Relaxed structures: F-43m NiMnSb(111) on P4/mmm FeNi(101)

2 cells of NiMnSb(111) on 3 of FeNi(101), with [01-1] along [10-1]; the film is strained by +4.4% and +4.3% in the plane and −4.8% along its normal. The learned potential PET-MAD placed the film on the substrate, for up to three pairs of terminations. DFT then relaxed up to 6 Å on each side of the interface, with the rest of the substrate held and the rest of the film rigid, and the same atoms of each slab alone.

The interface (18 Fe, 8 Mn, 26 Ni and 8 Sb atoms), relaxed in r2SCAN+rVV10:
60
Lattice="0 4.3291 0 -7.4938 0 0 0 0 38.4" pbc="T T F"
Fe -6.245 0.731 7.506
Fe -3.747 0.731 7.506
Fe -1.249 0.731 7.506
Ni -4.996 2.895 7.506
Ni -2.498 2.895 7.506
Ni 0 2.895 7.506
Ni -4.996 0.007 9.546
Ni -2.498 0.007 9.546
Ni 0 0.007 9.546
Fe -6.245 2.172 9.546
Fe -3.747 2.172 9.546
Fe -1.249 2.172 9.546
Ni -4.996 1.449 11.586
Ni -2.498 1.449 11.586
Ni 0 1.449 11.586
Fe -6.245 3.613 11.586
Fe -3.747 3.613 11.586
Fe -1.249 3.613 11.586
Fe -6.248 0.747 13.631
Fe -3.751 0.743 13.62
Fe -1.251 0.742 13.625
Ni -7.492 2.91 13.626
Ni -4.998 2.906 13.626
Ni -2.501 2.91 13.622
Fe -1.25 2.179 15.648
Ni -4.995 0.018 15.658
Ni -2.507 0.021 15.668
Ni -0.004 0.021 15.665
Fe -6.242 2.179 15.688
Fe -3.749 2.177 15.661
Ni -4.986 1.492 17.711
Ni -2.481 1.498 17.709
Ni -0.048 1.534 17.704
Fe -3.8 3.647 17.702
Fe -1.252 3.662 17.684
Fe -6.246 3.767 17.706
Mn -6.252 2.155 19.687
Mn -2.543 0.137 19.795
Ni -5.021 0.024 19.942
Ni -1.291 2.281 19.89
Sb -0.016 0.042 20.897
Sb -3.789 2.254 20.941
Mn -5.029 0.071 22.619
Mn -1.281 2.224 22.601
Ni -0.035 0.06 23.406
Ni -3.778 2.235 23.426
Sb -2.526 0.065 24.248
Sb -6.273 2.229 24.248
Mn -0.028 0.065 25.861
Mn -3.775 2.229 25.861
Ni -2.526 0.065 26.668
Ni -6.273 2.229 26.668
Sb -5.024 0.065 27.474
Sb -1.277 2.229 27.474
Mn -2.526 0.065 29.087
Mn -6.273 2.229 29.087
Ni -5.024 0.065 29.894
Ni -1.277 2.229 29.894
Sb -0.028 0.065 30.7
Sb -3.775 2.229 30.7

The strained slab of F-43m NiMnSb(111) alone (8 Mn, 8 Ni and 8 Sb atoms), relaxed in r2SCAN+rVV10:
24
Lattice="0 4.3291 0 -7.4938 0 0 0 0 25.6" pbc="T T F"
Mn -2.578 0.057 7.325
Mn -6.324 2.222 7.325
Ni -5.08 0.057 7.964
Ni -1.333 2.222 7.964
Sb -0.08 0.057 8.582
Sb -3.827 2.222 8.582
Mn -5.071 0.058 10.453
Mn -1.324 2.223 10.453
Ni -0.076 0.058 11.135
Ni -3.823 2.223 11.135
Sb -2.574 0.058 11.993
Sb -6.32 2.223 11.993
Mn -0.076 0.058 13.607
Mn -3.822 2.223 13.607
Ni -2.574 0.058 14.413
Ni -6.32 2.223 14.413
Sb -5.071 0.058 15.219
Sb -1.325 2.223 15.219
Mn -2.574 0.058 16.832
Mn -6.32 2.223 16.832
Ni -5.071 0.058 17.639
Ni -1.325 2.223 17.639
Sb -0.076 0.058 18.445
Sb -3.822 2.223 18.445
